Relaxed structures: P21/c Pd7Se2(10-1) on P-6m2 WC(10-11)

2 cells of Pd7Se2(10-1) on 10 of WC(10-11), with [010] along [5-72-3]; the film is strained by +1.2% and −4.9% in the plane and +2.5% along its normal. The learned potential PET-MAD placed the film on the substrate, for up to three pairs of terminations. DFT then relaxed up to 6 Å on each side of the interface, with the rest of the substrate held and the rest of the film rigid, and the same atoms of each slab alone.

The strained slab of P21/c Pd7Se2(10-1) alone (70 Pd and 20 Se atoms), relaxed in r2SCAN+rVV10:
90
Lattice="10.1672 3.7887 0 1.4525 11.366 0 0 0 25.6" pbc="T T F"
Se 0.706 3.603 6.978
Se 5.789 5.498 6.978
Pd 1.222 6.994 7.325
Pd 6.304 8.888 7.323
Se 6.036 12.888 7.557
Se 11.119 14.782 7.558
Pd 3.894 6.709 8.104
Pd 8.977 8.602 8.103
Pd 4.366 3.968 8.204
Pd 9.449 5.862 8.204
Pd 4.573 11.098 8.32
Pd 9.656 12.992 8.32
Pd 2.275 2.299 8.439
Pd 7.358 4.192 8.439
Pd 2.357 9.145 8.493
Pd 7.44 11.038 8.493
Pd 1.527 4.842 8.9
Pd 6.611 6.736 8.9
Se 4.7 8.818 9.04
Se 9.782 10.711 9.04
Pd 0.794 0.298 9.614
Pd 5.878 2.192 9.614
Se 3.453 5.228 10.299
Se 8.537 7.122 10.3
Pd 1.7 7.174 10.499
Pd 6.784 9.068 10.499
Pd 5.74 11.58 10.733
Pd 10.824 13.475 10.733
Pd 0.757 2.895 10.795
Pd 5.841 4.79 10.795
Pd 3.635 2.882 11.017
Pd 8.718 4.777 11.017
Pd 4.533 7.247 11.103
Pd 9.617 9.141 11.103
Pd 3.641 9.795 11.275
Pd 8.724 11.69 11.275
Se 2.1 1.011 11.632
Se 7.184 2.906 11.631
Pd 2.002 4.868 12.218
Pd 7.085 6.762 12.219
Se 1.935 8.683 12.656
Se 7.019 10.577 12.656
Pd 1.828 11.326 13.059
Pd 6.912 13.22 13.059
Pd 4.598 4.474 13.23
Pd 9.682 6.369 13.23
Pd 5.458 8.742 13.271
Pd 10.542 10.636 13.271
Pd 3.292 6.87 13.579
Pd 8.376 8.764 13.579
Pd 4.841 11.41 13.607
Pd 9.924 13.304 13.607
Pd 2.311 2.568 13.735
Pd 7.394 4.463 13.735
Se 5.676 6.574 14.291
Se 10.759 8.468 14.291
Pd 3.179 9.322 14.712
Pd 8.263 11.216 14.712
Se 4.324 2.886 15.18
Se 9.408 4.781 15.18
Pd 2.76 4.903 15.475
Pd 7.844 6.797 15.475
Pd 3.144 11.934 15.68
Pd 8.227 13.828 15.68
Pd 1.378 7.289 15.818
Pd 6.461 9.184 15.818
Pd 0.534 2.957 16.023
Pd 5.618 4.851 16.023
Pd 5.975 11.976 15.985
Pd 11.059 13.871 15.985
Pd 4.151 7.184 16.532
Pd 9.235 9.078 16.532
Se 4.346 10.06 16.736
Se 9.429 11.954 16.736
Pd 2.953 2.626 17.226
Pd 8.037 4.52 17.226
Pd 1.476 4.75 17.891
Pd 6.559 6.645 17.891
Pd 2.486 9.084 18
Pd 7.569 10.978 18
Pd 0.487 0.494 18.062
Pd 5.571 2.388 18.062
Pd 4.315 4.78 18.276
Pd 9.399 6.674 18.276
Pd 4.738 11.679 18.463
Pd 9.822 13.574 18.463
Se 2.874 6.673 18.635
Se 7.957 8.568 18.635
Pd 5.488 9.008 18.574
Pd 10.572 10.902 18.574
